Relaxed structures from a DFT study of CHCHC adsorbed on Ir(111) precovered with 3.9 O per nm²

They can include metastable forms and reference structures, such as a clean host or a free molecule. Learned potentials proposed many of the starting structures, and made any amorphous part.

A slab (C3H2Ir96O4), relaxed in rev-vdW-DF2 with the first 64 atoms held:
105
Lattice="10.9144 0 0 -5.4572 9.4522 0 0 0 27.5" pbc="T T F"
Ir 1.364 0.788 6
Ir 4.093 0.788 6
Ir 6.822 0.788 6
Ir 9.55 0.788 6
Ir 0 3.151 6
Ir 2.729 3.151 6
Ir 5.457 3.151 6
Ir 8.186 3.151 6
Ir -1.364 5.514 6
Ir 1.364 5.514 6
Ir 4.093 5.514 6
Ir 6.822 5.514 6
Ir -2.729 7.877 6
Ir 0 7.877 6
Ir 2.729 7.877 6
Ir 5.457 7.877 6
Ir 0 0 8.228
Ir 2.729 0 8.228
Ir 5.457 0 8.228
Ir 8.186 0 8.228
Ir -1.364 2.363 8.228
Ir 1.364 2.363 8.228
Ir 4.093 2.363 8.228
Ir 6.822 2.363 8.228
Ir -2.729 4.726 8.228
Ir 0 4.726 8.228
Ir 2.729 4.726 8.228
Ir 5.457 4.726 8.228
Ir -4.093 7.089 8.228
Ir -1.364 7.089 8.228
Ir 1.364 7.089 8.228
Ir 4.093 7.089 8.228
Ir 0 1.575 10.456
Ir 2.729 1.575 10.456
Ir 5.457 1.575 10.456
Ir 8.186 1.575 10.456
Ir -1.364 3.938 10.456
Ir 1.364 3.938 10.456
Ir 4.093 3.938 10.456
Ir 6.822 3.938 10.456
Ir -2.729 6.301 10.456
Ir 0 6.301 10.456
Ir 2.729 6.301 10.456
Ir 5.457 6.301 10.456
Ir -4.093 8.665 10.456
Ir -1.364 8.665 10.456
Ir 1.364 8.665 10.456
Ir 4.093 8.665 10.456
Ir 1.364 0.788 12.684
Ir 4.093 0.788 12.684
Ir 6.822 0.788 12.684
Ir 9.55 0.788 12.684
Ir 0 3.151 12.684
Ir 2.729 3.151 12.684
Ir 5.457 3.151 12.684
Ir 8.186 3.151 12.684
Ir -1.364 5.514 12.684
Ir 1.364 5.514 12.684
Ir 4.093 5.514 12.684
Ir 6.822 5.514 12.684
Ir -2.729 7.877 12.684
Ir 0 7.877 12.684
Ir 2.729 7.877 12.684
Ir 5.457 7.877 12.684
Ir 0.009 0.003 14.87
Ir 5.463 0.013 14.904
Ir 8.203 0.001 14.889
Ir -1.372 2.378 14.893
Ir 1.377 2.361 14.922
Ir 4.079 2.353 14.895
Ir 6.82 2.378 14.904
Ir 0.007 4.717 14.871
Ir 2.743 4.715 14.908
Ir 5.445 4.729 14.876
Ir 8.164 4.718 14.905
Ir -4.071 7.094 14.935
Ir -1.352 7.063 14.921
Ir 1.363 7.076 14.913
Ir 4.114 7.09 14.936
Ir -2.721 9.449 14.889
Ir 5.46 1.521 17.136
Ir 8.197 1.583 17.058
Ir -0.022 1.683 17.089
Ir -1.365 3.894 17.136
Ir 1.409 3.902 17.146
Ir 4.082 3.875 17.134
Ir 2.798 6.31 17.127
Ir 5.415 6.295 17.137
Ir -1.292 8.675 17.059
Ir 1.383 8.7 17.063
Ir 2.695 1.555 17.205
Ir 6.83 3.882 17.212
Ir -2.68 6.321 17.184
Ir 0.04 6.329 17.202
Ir -4.02 8.608 17.152
Ir 4.051 8.643 17.175
C -0.058 0.133 18.32
O 1.463 5.49 18.438
O 6.775 5.557 18.432
O 5.401 3.065 18.464
O -1.335 5.435 18.457
C 2.293 0.432 18.86
C -4.429 9.321 19.225
H 3.134 0.144 19.507
H -4.524 8.629 20.069

A slab (C3H2Ir96O4), relaxed in rev-vdW-DF2 with the first 64 atoms held:
105
Lattice="10.9144 0 0 -5.4572 9.4522 0 0 0 27.5" pbc="T T F"
Ir 1.364 0.788 6
Ir 4.093 0.788 6
Ir 6.822 0.788 6
Ir 9.55 0.788 6
Ir 0 3.151 6
Ir 2.729 3.151 6
Ir 5.457 3.151 6
Ir 8.186 3.151 6
Ir -1.364 5.514 6
Ir 1.364 5.514 6
Ir 4.093 5.514 6
Ir 6.822 5.514 6
Ir -2.729 7.877 6
Ir 0 7.877 6
Ir 2.729 7.877 6
Ir 5.457 7.877 6
Ir 0 0 8.228
Ir 2.729 0 8.228
Ir 5.457 0 8.228
Ir 8.186 0 8.228
Ir -1.364 2.363 8.228
Ir 1.364 2.363 8.228
Ir 4.093 2.363 8.228
Ir 6.822 2.363 8.228
Ir -2.729 4.726 8.228
Ir 0 4.726 8.228
Ir 2.729 4.726 8.228
Ir 5.457 4.726 8.228
Ir -4.093 7.089 8.228
Ir -1.364 7.089 8.228
Ir 1.364 7.089 8.228
Ir 4.093 7.089 8.228
Ir 0 1.575 10.456
Ir 2.729 1.575 10.456
Ir 5.457 1.575 10.456
Ir 8.186 1.575 10.456
Ir -1.364 3.938 10.456
Ir 1.364 3.938 10.456
Ir 4.093 3.938 10.456
Ir 6.822 3.938 10.456
Ir -2.729 6.301 10.456
Ir 0 6.301 10.456
Ir 2.729 6.301 10.456
Ir 5.457 6.301 10.456
Ir -4.093 8.665 10.456
Ir -1.364 8.665 10.456
Ir 1.364 8.665 10.456
Ir 4.093 8.665 10.456
Ir 1.364 0.788 12.684
Ir 4.093 0.788 12.684
Ir 6.822 0.788 12.684
Ir 9.55 0.788 12.684
Ir 0 3.151 12.684
Ir 2.729 3.151 12.684
Ir 5.457 3.151 12.684
Ir 8.186 3.151 12.684
Ir -1.364 5.514 12.684
Ir 1.364 5.514 12.684
Ir 4.093 5.514 12.684
Ir 6.822 5.514 12.684
Ir -2.729 7.877 12.684
Ir 0 7.877 12.684
Ir 2.729 7.877 12.684
Ir 5.457 7.877 12.684
Ir 5.452 0.001 14.888
Ir 8.194 0.002 14.904
Ir 1.382 2.368 14.943
Ir 4.099 2.366 14.877
Ir 6.811 2.362 14.937
Ir 9.549 2.359 14.882
Ir -2.718 4.722 14.891
Ir 0.017 4.728 14.882
Ir 2.731 4.728 14.871
Ir 5.457 4.729 14.936
Ir -4.081 7.071 14.891
Ir -1.364 7.085 14.924
Ir 1.352 7.095 14.879
Ir 4.076 7.079 14.903
Ir -2.741 9.445 14.932
Ir 5.458 9.447 14.88
Ir 0.005 1.541 17.074
Ir 5.454 1.539 17.134
Ir -1.33 3.873 17.094
Ir 4.086 3.972 17.137
Ir -0.047 6.311 17.124
Ir 2.676 6.33 17.126
Ir 5.361 6.296 17.094
Ir -4.116 8.632 17.13
Ir -1.37 8.583 17.123
Ir 1.393 8.694 17.063
Ir 4.047 8.678 17.139
Ir 2.679 1.494 17.21
Ir 8.198 1.525 17.221
Ir 1.294 3.918 17.201
Ir 6.705 3.953 17.196
Ir -2.7 6.247 17.211
O 4.137 0.703 18.448
C 8.299 3.144 18.404
O 2.778 3.164 18.422
O 5.434 7.875 18.444
O 1.326 5.587 18.45
C 7.41 5.375 18.863
C 7.525 3.995 19.258
H 6.768 5.993 19.506
H 6.966 3.607 20.116

A slab (C3H2Ir96O4), relaxed in rev-vdW-DF2 with the first 64 atoms held:
105
Lattice="10.9144 0 0 -5.4572 9.4522 0 0 0 27.5" pbc="T T F"
Ir 1.364 0.788 6
Ir 4.093 0.788 6
Ir 6.822 0.788 6
Ir 9.55 0.788 6
Ir 0 3.151 6
Ir 2.729 3.151 6
Ir 5.457 3.151 6
Ir 8.186 3.151 6
Ir -1.364 5.514 6
Ir 1.364 5.514 6
Ir 4.093 5.514 6
Ir 6.822 5.514 6
Ir -2.729 7.877 6
Ir 0 7.877 6
Ir 2.729 7.877 6
Ir 5.457 7.877 6
Ir 0 0 8.228
Ir 2.729 0 8.228
Ir 5.457 0 8.228
Ir 8.186 0 8.228
Ir -1.364 2.363 8.228
Ir 1.364 2.363 8.228
Ir 4.093 2.363 8.228
Ir 6.822 2.363 8.228
Ir -2.729 4.726 8.228
Ir 0 4.726 8.228
Ir 2.729 4.726 8.228
Ir 5.457 4.726 8.228
Ir -4.093 7.089 8.228
Ir -1.364 7.089 8.228
Ir 1.364 7.089 8.228
Ir 4.093 7.089 8.228
Ir 0 1.575 10.456
Ir 2.729 1.575 10.456
Ir 5.457 1.575 10.456
Ir 8.186 1.575 10.456
Ir -1.364 3.938 10.456
Ir 1.364 3.938 10.456
Ir 4.093 3.938 10.456
Ir 6.822 3.938 10.456
Ir -2.729 6.301 10.456
Ir 0 6.301 10.456
Ir 2.729 6.301 10.456
Ir 5.457 6.301 10.456
Ir -4.093 8.665 10.456
Ir -1.364 8.665 10.456
Ir 1.364 8.665 10.456
Ir 4.093 8.665 10.456
Ir 1.364 0.788 12.684
Ir 4.093 0.788 12.684
Ir 6.822 0.788 12.684
Ir 9.55 0.788 12.684
Ir 0 3.151 12.684
Ir 2.729 3.151 12.684
Ir 5.457 3.151 12.684
Ir 8.186 3.151 12.684
Ir -1.364 5.514 12.684
Ir 1.364 5.514 12.684
Ir 4.093 5.514 12.684
Ir 6.822 5.514 12.684
Ir -2.729 7.877 12.684
Ir 0 7.877 12.684
Ir 2.729 7.877 12.684
Ir 5.457 7.877 12.684
Ir 0.009 0.003 14.867
Ir 2.736 0 14.884
Ir 5.463 0.015 14.909
Ir 8.208 0.016 14.915
Ir -1.369 2.373 14.888
Ir 1.375 2.363 14.919
Ir 4.077 2.351 14.895
Ir 6.821 2.356 14.865
Ir -0.01 4.713 14.912
Ir 2.746 4.714 14.906
Ir 5.463 4.716 14.911
Ir 8.162 4.717 14.907
Ir -4.069 7.102 14.939
Ir -1.344 7.077 14.895
Ir 1.366 7.077 14.906
Ir 4.098 7.092 14.924
Ir 5.422 1.522 17.145
Ir 8.162 1.553 17.108
Ir -0.002 1.652 17.075
Ir 1.4 3.909 17.141
Ir 4.092 3.892 17.12
Ir -2.731 6.293 17.118
Ir 2.788 6.311 17.122
Ir 5.471 6.302 17.073
Ir -1.3 8.677 17.059
Ir 1.381 8.709 17.069
Ir 2.684 1.558 17.203
Ir -1.344 3.905 17.192
Ir 6.783 3.955 17.219
Ir 0.039 6.352 17.187
Ir -4.01 8.571 17.184
Ir 4.06 8.641 17.183
C -0.051 0.133 18.333
O 1.467 5.492 18.441
O -1.394 5.57 18.448
O 5.377 3.08 18.471
O 8.179 3.063 18.459
C 2.303 0.435 18.862
C -4.42 9.329 19.239
H 3.146 0.155 19.511
H -4.517 8.654 20.096

A slab (C3H2Ir96O4), relaxed in rev-vdW-DF2 with the first 64 atoms held:
105
Lattice="10.9144 0 0 -5.4572 9.4522 0 0 0 27.5" pbc="T T F"
Ir 1.364 0.788 6
Ir 4.093 0.788 6
Ir 6.822 0.788 6
Ir 9.55 0.788 6
Ir 0 3.151 6
Ir 2.729 3.151 6
Ir 5.457 3.151 6
Ir 8.186 3.151 6
Ir -1.364 5.514 6
Ir 1.364 5.514 6
Ir 4.093 5.514 6
Ir 6.822 5.514 6
Ir -2.729 7.877 6
Ir 0 7.877 6
Ir 2.729 7.877 6
Ir 5.457 7.877 6
Ir 0 0 8.228
Ir 2.729 0 8.228
Ir 5.457 0 8.228
Ir 8.186 0 8.228
Ir -1.364 2.363 8.228
Ir 1.364 2.363 8.228
Ir 4.093 2.363 8.228
Ir 6.822 2.363 8.228
Ir -2.729 4.726 8.228
Ir 0 4.726 8.228
Ir 2.729 4.726 8.228
Ir 5.457 4.726 8.228
Ir -4.093 7.089 8.228
Ir -1.364 7.089 8.228
Ir 1.364 7.089 8.228
Ir 4.093 7.089 8.228
Ir 0 1.575 10.456
Ir 2.729 1.575 10.456
Ir 5.457 1.575 10.456
Ir 8.186 1.575 10.456
Ir -1.364 3.938 10.456
Ir 1.364 3.938 10.456
Ir 4.093 3.938 10.456
Ir 6.822 3.938 10.456
Ir -2.729 6.301 10.456
Ir 0 6.301 10.456
Ir 2.729 6.301 10.456
Ir 5.457 6.301 10.456
Ir -4.093 8.665 10.456
Ir -1.364 8.665 10.456
Ir 1.364 8.665 10.456
Ir 4.093 8.665 10.456
Ir 1.364 0.788 12.684
Ir 4.093 0.788 12.684
Ir 6.822 0.788 12.684
Ir 9.55 0.788 12.684
Ir 0 3.151 12.684
Ir 2.729 3.151 12.684
Ir 5.457 3.151 12.684
Ir 8.186 3.151 12.684
Ir -1.364 5.514 12.684
Ir 1.364 5.514 12.684
Ir 4.093 5.514 12.684
Ir 6.822 5.514 12.684
Ir -2.729 7.877 12.684
Ir 0 7.877 12.684
Ir 2.729 7.877 12.684
Ir 5.457 7.877 12.684
Ir 0.003 0.001 14.868
Ir 5.465 0 14.876
Ir 8.187 0.005 14.934
Ir 1.381 2.359 14.921
Ir 4.082 2.373 14.92
Ir 6.816 2.356 14.877
Ir 9.544 2.353 14.858
Ir -0.008 4.724 14.938
Ir 2.73 4.722 14.879
Ir 5.461 4.717 14.903
Ir 8.179 4.724 14.876
Ir -1.346 7.071 14.897
Ir 1.388 7.081 14.903
Ir 4.092 7.093 14.937
Ir 6.805 7.104 14.942
Ir -2.704 9.438 14.915
Ir 5.416 1.588 17.067
Ir 8.127 1.565 17.129
Ir -0.009 1.659 17.071
Ir -1.397 3.923 17.122
Ir 1.332 3.894 17.137
Ir 6.835 3.922 17.126
Ir -2.745 6.28 17.073
Ir 5.502 6.267 17.128
Ir -1.296 8.64 17.073
Ir 1.401 8.717 17.143
Ir 2.725 1.584 17.208
Ir 4.117 3.866 17.152
Ir -0.052 6.26 17.204
Ir 2.77 6.326 17.216
Ir -4.015 8.586 17.175
Ir 4.064 8.683 17.171
C -0.057 0.145 18.332
O 1.365 5.434 18.446
O 8.169 3.132 18.463
O 4.187 5.437 18.453
O 0.035 7.936 18.457
C 2.295 0.465 18.867
C -4.425 9.36 19.24
H 3.129 0.184 19.523
H -4.521 8.69 20.102

A slab (Ir96O4), relaxed in rev-vdW-DF2 with the first 64 atoms held:
100
Lattice="10.9144 0 0 -5.4572 9.4522 0 0 0 27.5" pbc="T T F"
Ir 1.364 0.788 6
Ir 4.093 0.788 6
Ir 6.822 0.788 6
Ir 9.55 0.788 6
Ir 0 3.151 6
Ir 2.729 3.151 6
Ir 5.457 3.151 6
Ir 8.186 3.151 6
Ir -1.364 5.514 6
Ir 1.364 5.514 6
Ir 4.093 5.514 6
Ir 6.822 5.514 6
Ir -2.729 7.877 6
Ir 0 7.877 6
Ir 2.729 7.877 6
Ir 5.457 7.877 6
Ir 0 0 8.228
Ir 2.729 0 8.228
Ir 5.457 0 8.228
Ir 8.186 0 8.228
Ir -1.364 2.363 8.228
Ir 1.364 2.363 8.228
Ir 4.093 2.363 8.228
Ir 6.822 2.363 8.228
Ir -2.729 4.726 8.228
Ir 0 4.726 8.228
Ir 2.729 4.726 8.228
Ir 5.457 4.726 8.228
Ir -4.093 7.089 8.228
Ir -1.364 7.089 8.228
Ir 1.364 7.089 8.228
Ir 4.093 7.089 8.228
Ir 0 1.575 10.456
Ir 2.729 1.575 10.456
Ir 5.457 1.575 10.456
Ir 8.186 1.575 10.456
Ir -1.364 3.938 10.456
Ir 1.364 3.938 10.456
Ir 4.093 3.938 10.456
Ir 6.822 3.938 10.456
Ir -2.729 6.301 10.456
Ir 0 6.301 10.456
Ir 2.729 6.301 10.456
Ir 5.457 6.301 10.456
Ir -4.093 8.665 10.456
Ir -1.364 8.665 10.456
Ir 1.364 8.665 10.456
Ir 4.093 8.665 10.456
Ir 1.364 0.788 12.684
Ir 4.093 0.788 12.684
Ir 6.822 0.788 12.684
Ir 9.55 0.788 12.684
Ir 0 3.151 12.684
Ir 2.729 3.151 12.684
Ir 5.457 3.151 12.684
Ir 8.186 3.151 12.684
Ir -1.364 5.514 12.684
Ir 1.364 5.514 12.684
Ir 4.093 5.514 12.684
Ir 6.822 5.514 12.684
Ir -2.729 7.877 12.684
Ir 0 7.877 12.684
Ir 2.729 7.877 12.684
Ir 5.457 7.877 12.684
Ir 2.72 0.005 14.934
Ir 5.457 0.001 14.883
Ir -1.36 2.363 14.886
Ir 1.385 2.371 14.946
Ir 4.095 2.365 14.879
Ir 6.805 2.35 14.907
Ir 0.016 4.718 14.907
Ir 2.735 4.724 14.88
Ir 5.449 4.731 14.922
Ir 8.186 4.724 14.885
Ir -1.352 7.096 14.922
Ir 1.365 7.087 14.883
Ir 4.083 7.079 14.914
Ir 6.82 7.088 14.884
Ir -5.452 9.449 14.881
Ir 2.741 9.442 14.904
Ir -0.045 1.59 17.074
Ir 5.513 1.559 17.142
Ir 8.192 1.568 17.075
Ir -1.405 3.906 17.071
Ir 6.815 3.928 17.065
Ir -2.685 6.27 17.066
Ir -0.032 6.328 17.142
Ir 2.709 6.318 17.13
Ir 5.462 6.253 17.14
Ir -4.105 8.647 17.12
Ir -1.346 8.608 17.125
Ir 1.409 8.676 17.069
Ir 4.068 8.668 17.149
Ir 2.681 1.518 17.214
Ir 1.307 3.918 17.219
Ir 4.159 3.972 17.156
O 4.162 0.726 18.43
O 2.81 3.18 18.417
O 1.33 5.583 18.449
O 5.457 7.856 18.429
